Relaxed structures from a DFT study of B on Si's site next to Pt on Si's site in Si (Fd-3m)

They can include metastable forms, forms that only their symmetry keeps from distorting, and reference structures, such as a clean host or a free molecule. Many lattices were held, and may come from another functional. Learned potentials proposed many of the starting structures, and made any amorphous part.

A supercell with the defect (1 B, 1 Pt and 214 Si atoms, net moment 1 μB), relaxed in r2SCAN:
216
Lattice="16.3327 0 0 0 0 16.3327 0 -16.3327 0" pbc="T T T"
Si 0.536 -15.801 0.551
Si 0.664 -4.71 0.647
Si 14.388 -1.899 0.581
Si 11.573 -15.653 0.686
Si 6.121 -15.65 0.681
Si 3.367 -12.967 0.674
Si 8.843 -12.929 0.681
Si 14.29 -12.941 0.683
Si 0.678 -10.211 0.679
Si 6.11 -10.214 0.677
Si 11.57 -10.207 0.679
Si 3.392 -7.474 0.675
Si 8.85 -7.478 0.675
Si 14.291 -7.48 0.678
Si 6.118 -4.756 0.675
Si 11.594 -4.736 0.672
Si 3.363 -2.019 0.652
Si 8.848 -2.04 0.68
Si 4.753 -14.293 2.04
Si 10.205 -14.289 2.041
Si 15.652 -14.33 2.008
Si 2.037 -11.577 2.038
Si 7.479 -11.566 2.041
Si 12.93 -11.57 2.041
Si 4.756 -8.841 2.037
Si 10.207 -8.844 2.039
Si 15.652 -8.843 2.037
Si 2.034 -6.092 2.017
Si 7.483 -6.12 2.037
Si 12.932 -6.115 2.036
Si 4.739 -3.398 2.02
Si 10.213 -3.399 2.038
Si 15.633 -3.345 2
Si 1.985 -0.667 2.001
Si 7.485 -0.678 2.038
Si 12.943 -0.684 2.03
Si 3.371 -15.655 3.377
Si 8.845 -15.651 3.404
Si 14.285 -15.651 3.399
Si 0.676 -12.953 3.382
Si 6.117 -12.931 3.402
Si 11.568 -12.93 3.404
Si 3.397 -10.209 3.398
Si 8.845 -10.206 3.401
Si 14.291 -10.206 3.401
Si 0.677 -7.468 3.387
Si 6.123 -7.484 3.398
Si 11.57 -7.48 3.398
Si 3.395 -4.756 3.397
Si 8.847 -4.76 3.397
Si 14.295 -4.736 3.375
Si 0.677 -2.042 3.396
Si 6.108 -2.033 3.389
Si 11.575 -2.038 3.394
Si 15.648 -6.107 4.747
Si 4.745 -0.674 4.748
Si 2.037 -14.292 4.76
Si 7.482 -14.29 4.764
Si 12.93 -14.29 4.767
Si 4.759 -11.566 4.764
Si 10.206 -11.569 4.765
Si 15.65 -11.578 4.753
Si 2.036 -8.839 4.753
Si 7.484 -8.845 4.762
Si 12.93 -8.843 4.762
Si 4.761 -6.122 4.757
Si 10.207 -6.122 4.761
Si 2.038 -3.397 4.761
Si 7.48 -3.399 4.754
Si 12.931 -3.399 4.757
Si 10.212 -0.681 4.758
Si 15.651 -0.678 4.759
Si 0.677 -15.653 6.124
Si 6.116 -15.654 6.121
Si 11.568 -15.654 6.127
Si 3.398 -12.932 6.125
Si 8.846 -12.933 6.128
Si 14.291 -12.93 6.128
Si 0.682 -10.211 6.122
Si 6.124 -10.209 6.125
Si 11.571 -10.209 6.126
Si 3.402 -7.487 6.12
Si 8.848 -7.486 6.123
Si 14.294 -7.48 6.12
Si 0.68 -4.763 6.121
Si 6.125 -4.762 6.12
Si 11.573 -4.762 6.122
Si 3.4 -2.039 6.122
Si 8.848 -2.038 6.122
Si 14.292 -2.041 6.121
Si 4.76 -14.292 7.488
Si 10.208 -14.294 7.491
Si 15.653 -14.293 7.49
Si 2.037 -11.576 7.493
Si 7.485 -11.571 7.488
Si 12.93 -11.57 7.492
Si 4.762 -8.848 7.485
Si 10.208 -8.848 7.486
Si 15.65 -8.846 7.491
Si 2.041 -6.126 7.482
Si 7.487 -6.125 7.483
Si 12.933 -6.123 7.488
Si 4.765 -3.4 7.481
Si 10.216 -3.403 7.488
Si 15.654 -3.4 7.483
Si 2.04 -0.68 7.485
Si 7.485 -0.681 7.486
Si 12.933 -0.682 7.487
Si 14.291 -15.654 8.85
Si 3.401 -10.212 8.849
Si 8.849 -10.212 8.849
Si 6.127 -7.489 8.846
Si 11.574 -7.489 8.848
Si 3.408 -4.769 8.839
Si 8.851 -4.765 8.846
Si 0.682 -2.043 8.847
Si 6.124 -2.044 8.849
Si 3.4 -15.656 8.852
Si 8.852 -15.658 8.857
Si 0.68 -12.946 8.865
Si 6.124 -12.934 8.85
Si 11.572 -12.937 8.856
Si 14.296 -10.219 8.862
Si 0.684 -7.478 8.858
Si 14.297 -4.759 8.852
Si 11.583 -2.04 8.861
Si 2.041 -14.315 10.233
Si 7.486 -14.295 10.213
Si 12.934 -14.3 10.22
Si 4.762 -11.575 10.212
Si 10.209 -11.572 10.213
Si 15.651 -11.593 10.231
Si 2.04 -8.851 10.211
Si 7.488 -8.851 10.21
Si 12.934 -8.847 10.215
Si 4.766 -6.128 10.207
Si 10.214 -6.127 10.208
Si 15.654 -6.103 10.228
Si 2.051 -3.405 10.2
Si 7.49 -3.403 10.205
Si 12.953 -3.404 10.231
Si 4.762 -0.681 10.211
Si 10.225 -0.682 10.226
Si 15.656 -0.68 10.21
Si 0.677 -15.692 11.609
Si 6.121 -15.657 11.574
Si 11.596 -15.662 11.6
Si 14.301 -12.973 11.605
Si 3.398 -12.938 11.577
Si 8.848 -12.935 11.575
Si 0.68 -10.216 11.575
Si 6.125 -10.213 11.573
Si 11.576 -10.216 11.575
Si 3.404 -7.49 11.568
Si 8.853 -7.491 11.57
Si 14.297 -7.479 11.577
Si 6.133 -4.77 11.565
Si 11.574 -4.761 11.574
Si 0.697 -4.726 11.599
Si 3.403 -2.054 11.571
Si 8.849 -2.044 11.571
Si 14.32 -2.022 11.607
Si 4.741 -14.315 12.934
Si 10.214 -14.296 12.934
Si 2.036 -11.579 12.938
Si 7.481 -11.578 12.936
Si 12.937 -11.584 12.936
Si 4.762 -8.851 12.933
Si 10.22 -8.845 12.933
Si 15.653 -8.849 12.933
Si 2.044 -6.125 12.928
Si 7.49 -6.128 12.93
Si 12.955 -6.097 12.933
Si 4.774 -3.405 12.923
Si 10.209 -3.402 12.933
Si 7.488 -0.682 12.931
Si 15.644 -14.357 12.991
Si 15.746 -3.308 13.011
Si 1.992 -0.798 12.981
Si 12.97 -0.674 12.987
Si 3.363 -15.691 14.298
Si 8.848 -15.655 14.294
Si 0.68 -12.951 14.295
Si 11.591 -12.958 14.297
Si 6.108 -12.945 14.295
Si 3.398 -10.213 14.294
Si 8.85 -10.212 14.291
Si 14.294 -10.216 14.294
Si 0.678 -7.482 14.292
Si 6.112 -7.476 14.289
Si 11.585 -7.472 14.291
Si 8.849 -4.765 14.291
Si 3.372 -4.725 14.275
Si 14.324 -4.712 14.304
Si 6.125 -2.042 14.291
Si 11.574 -2.047 14.293
Si 14.42 -15.804 14.436
Pt 0.462 -1.787 14.509
Si 12.935 -8.846 15.65
Si 7.488 -3.4 15.65
Si 1.959 -3.306 15.558
Si 1.983 -14.354 15.665
Si 7.484 -14.292 15.652
Si 12.966 -14.332 15.654
Si 4.742 -11.59 15.657
Si 10.219 -11.58 15.654
Si 15.654 -11.58 15.653
Si 2.038 -8.846 15.651
Si 7.48 -8.845 15.653
Si 4.742 -6.101 15.651
Si 10.225 -6.11 15.652
Si 15.652 -6.114 15.65
Si 12.971 -3.346 15.668
Si 4.763 -0.678 15.65
Si 10.213 -0.68 15.653
B 15.518 -0.619 15.787

A supercell with the defect (1 B, 1 Pt and 62 Si atoms, net moment 1 μB), relaxed in r2SCAN:
64
Lattice="10.8884 0 0 0 0 10.8885 0 -10.8885 0" pbc="T T T"
Si 0.689 -10.227 0.701
Si 6.135 -10.211 0.701
Si 3.403 -7.489 0.682
Si 8.856 -7.511 0.713
Si 6.129 -4.767 0.683
Si 0.695 -4.73 0.714
Si 3.399 -2.037 0.683
Si 8.865 -2.016 0.707
Si 4.759 -8.851 2.045
Si 2.036 -6.132 2.049
Si 7.501 -6.115 2.047
Si 4.764 -3.396 2.036
Si 10.204 -8.902 2.088
Si 10.26 -3.322 2.137
Si 2.01 -0.741 2.073
Si 7.51 -0.674 2.086
Si 3.381 -10.227 3.396
Si 0.676 -7.504 3.41
Si 6.136 -7.496 3.393
Si 3.37 -4.729 3.389
Si 8.861 -4.74 3.415
Si 6.126 -2.05 3.407
Si 8.98 -10.37 3.525
Pt 0.489 -1.804 3.594
Si 1.946 -3.322 4.712
Si 1.996 -8.902 4.772
Si 7.518 -8.879 4.767
Si 4.75 -6.119 4.774
Si 10.21 -6.124 4.762
Si 7.519 -3.359 4.776
Si 4.765 -0.672 4.755
B 10.081 -0.656 4.891
Si 0.557 -10.369 5.993
Si 8.94 -1.915 6.029
Si 6.126 -10.206 6.128
Si 3.37 -7.508 6.118
Si 8.847 -7.489 6.127
Si 0.666 -4.737 6.111
Si 6.137 -4.747 6.119
Si 3.375 -2.014 6.106
Si 10.207 -8.878 7.456
Si 4.754 -8.843 7.486
Si 2.035 -6.111 7.471
Si 7.482 -6.121 7.49
Si 4.756 -3.402 7.477
Si 10.193 -3.357 7.452
Si 1.998 -0.671 7.461
Si 7.502 -0.682 7.47
Si 3.383 -10.208 8.836
Si 8.843 -10.206 8.846
Si 0.692 -7.495 8.837
Si 6.124 -7.487 8.85
Si 3.4 -4.765 8.842
Si 8.853 -4.747 8.834
Si 0.676 -2.048 8.845
Si 6.13 -2.02 8.841
Si 2.04 -8.85 10.215
Si 7.486 -8.845 10.219
Si 4.762 -6.125 10.209
Si 10.197 -6.119 10.221
Si 2.046 -3.396 10.207
Si 7.492 -3.403 10.215
Si 4.763 -0.673 10.208
Si 10.216 -0.672 10.207

A supercell with the defect (1 B, 1 Pt and 62 Si atoms, net moment 1 μB), relaxed in HSE06:
64
Lattice="10.8884 0 0 0 0 10.8885 0 -10.8885 0" pbc="T T T"
Si 0.689 -10.227 0.701
Si 6.137 -10.211 0.7
Si 3.404 -7.489 0.681
Si 8.856 -7.512 0.715
Si 6.13 -4.769 0.684
Si 0.698 -4.73 0.716
Si 3.404 -2.04 0.679
Si 8.867 -2.015 0.709
Si 4.761 -8.851 2.044
Si 2.037 -6.134 2.048
Si 7.504 -6.114 2.047
Si 4.767 -3.398 2.035
Si 10.205 -8.904 2.088
Si 10.264 -3.32 2.137
Si 2.018 -0.743 2.067
Si 7.51 -0.675 2.085
Si 3.382 -10.226 3.396
Si 0.676 -7.505 3.41
Si 6.138 -7.496 3.394
Si 3.368 -4.729 3.386
Si 8.861 -4.738 3.418
Si 6.125 -2.05 3.407
Si 8.98 -10.374 3.523
Pt 0.485 -1.788 3.598
Si 1.946 -3.32 4.709
Si 1.996 -8.903 4.77
Si 7.521 -8.882 4.766
Si 4.749 -6.119 4.773
Si 10.209 -6.125 4.762
Si 7.518 -3.359 4.777
Si 4.766 -0.672 4.754
B 10.07 -0.657 4.901
Si 0.558 -10.373 5.992
Si 8.933 -1.917 6.036
Si 6.124 -10.207 6.129
Si 3.368 -7.509 6.118
Si 8.846 -7.49 6.127
Si 0.662 -4.735 6.11
Si 6.135 -4.749 6.119
Si 3.373 -2.012 6.105
Si 10.207 -8.88 7.454
Si 4.755 -8.841 7.485
Si 2.034 -6.11 7.468
Si 7.482 -6.121 7.489
Si 4.754 -3.402 7.475
Si 10.191 -3.357 7.454
Si 1.998 -0.671 7.461
Si 7.499 -0.68 7.473
Si 3.383 -10.208 8.835
Si 8.842 -10.206 8.847
Si 0.691 -7.494 8.836
Si 6.123 -7.488 8.85
Si 3.4 -4.766 8.841
Si 8.852 -4.749 8.836
Si 0.676 -2.048 8.846
Si 6.129 -2.022 8.842
Si 2.041 -8.85 10.213
Si 7.487 -8.843 10.218
Si 4.764 -6.124 10.207
Si 10.198 -6.119 10.223
Si 2.047 -3.397 10.205
Si 7.495 -3.403 10.217
Si 4.764 -0.671 10.206
Si 10.217 -0.672 10.206

A supercell with the defect (1 B, 1 Pt and 62 Si atoms, net moment 1 μB), relaxed in PBEsol:
64
Lattice="10.8884 0 0 0 0 10.8885 0 -10.8885 0" pbc="T T T"
Si 0.691 -10.232 0.708
Si 6.135 -10.213 0.703
Si 3.402 -7.489 0.683
Si 8.857 -7.513 0.714
Si 6.13 -4.766 0.682
Si 0.692 -4.728 0.717
Si 3.392 -2.034 0.69
Si 8.867 -2.016 0.708
Si 4.754 -8.854 2.047
Si 7.501 -6.114 2.046
Si 4.762 -3.396 2.036
Si 10.201 -8.906 2.09
Si 2.033 -6.131 2.052
Si 10.27 -3.309 2.147
Si 1.991 -0.755 2.094
Si 7.512 -0.674 2.089
Si 3.375 -10.231 3.395
Si 0.676 -7.507 3.411
Si 6.135 -7.497 3.389
Si 3.368 -4.727 3.392
Si 8.865 -4.737 3.408
Si 6.127 -2.052 3.407
Si 8.99 -10.38 3.529
Pt 0.473 -1.789 3.61
Si 1.935 -3.31 4.702
Si 1.994 -8.905 4.775
Si 7.521 -8.88 4.76
Si 4.75 -6.12 4.775
Si 10.21 -6.122 4.76
Si 7.526 -3.357 4.775
Si 4.765 -0.672 4.753
B 10.083 -0.651 4.888
Si 0.553 -10.379 5.983
Si 8.951 -1.909 6.018
Si 6.13 -10.206 6.125
Si 3.37 -7.51 6.119
Si 8.849 -7.49 6.124
Si 0.671 -4.735 6.106
Si 6.141 -4.746 6.115
Si 3.373 -2.015 6.103
Si 10.194 -3.355 7.446
Si 10.214 -8.878 7.453
Si 4.755 -8.845 7.487
Si 2.035 -6.11 7.47
Si 7.482 -6.121 7.489
Si 4.758 -3.4 7.477
Si 1.995 -0.67 7.46
Si 7.505 -0.685 7.466
Si 3.382 -10.209 8.837
Si 8.847 -10.207 8.841
Si 0.696 -7.496 8.838
Si 6.125 -7.488 8.849
Si 3.402 -4.764 8.841
Si 8.855 -4.746 8.83
Si 0.677 -2.05 8.844
Si 6.129 -2.015 8.842
Si 2.038 -8.853 10.22
Si 7.486 -8.848 10.219
Si 4.762 -6.126 10.21
Si 10.196 -6.12 10.222
Si 2.046 -3.397 10.209
Si 7.493 -3.402 10.213
Si 4.758 -0.673 10.212
Si 10.219 -0.673 10.206

A supercell with the defect (1 B, 1 Pt and 62 Si atoms, net moment 1 μB), relaxed in RPBE:
64
Lattice="10.8884 0 0 0 0 10.8885 0 -10.8885 0" pbc="T T T"
Si 0.69 -10.229 0.704
Si 6.135 -10.213 0.702
Si 3.403 -7.489 0.683
Si 8.857 -7.512 0.714
Si 6.131 -4.767 0.682
Si 0.694 -4.732 0.712
Si 3.399 -2.038 0.683
Si 8.865 -2.017 0.706
Si 4.757 -8.853 2.046
Si 7.501 -6.115 2.046
Si 4.765 -3.398 2.036
Si 10.201 -8.904 2.09
Si 2.034 -6.133 2.05
Si 10.26 -3.325 2.132
Si 2.009 -0.746 2.076
Si 7.511 -0.674 2.088
Si 3.38 -10.228 3.395
Si 0.676 -7.506 3.41
Si 6.136 -7.496 3.392
Si 3.372 -4.731 3.39
Si 8.861 -4.74 3.412
Si 6.126 -2.051 3.407
Si 8.982 -10.372 3.529
Pt 0.48 -1.796 3.603
Si 1.951 -3.324 4.713
Si 1.995 -8.904 4.774
Si 7.519 -8.878 4.762
Si 4.751 -6.121 4.775
Si 10.21 -6.124 4.762
Si 7.523 -3.357 4.776
Si 4.766 -0.672 4.754
B 10.073 -0.641 4.898
Si 0.552 -10.371 5.99
Si 8.944 -1.91 6.025
Si 6.127 -10.206 6.127
Si 3.369 -7.51 6.118
Si 8.848 -7.489 6.126
Si 0.668 -4.737 6.11
Si 6.139 -4.746 6.116
Si 3.376 -2.015 6.107
Si 10.192 -3.354 7.448
Si 10.212 -8.876 7.456
Si 4.754 -8.843 7.486
Si 2.035 -6.111 7.471
Si 7.482 -6.121 7.489
Si 4.758 -3.401 7.478
Si 1.995 -0.669 7.46
Si 7.502 -0.683 7.469
Si 3.382 -10.209 8.836
Si 8.844 -10.206 8.844
Si 0.694 -7.495 8.838
Si 6.124 -7.488 8.849
Si 3.401 -4.765 8.841
Si 8.855 -4.746 8.831
Si 0.677 -2.048 8.845
Si 6.129 -2.018 8.842
Si 2.039 -8.852 10.217
Si 7.486 -8.846 10.219
Si 4.762 -6.125 10.209
Si 10.197 -6.12 10.221
Si 2.046 -3.397 10.206
Si 7.493 -3.402 10.213
Si 4.761 -0.672 10.209
Si 10.217 -0.672 10.206
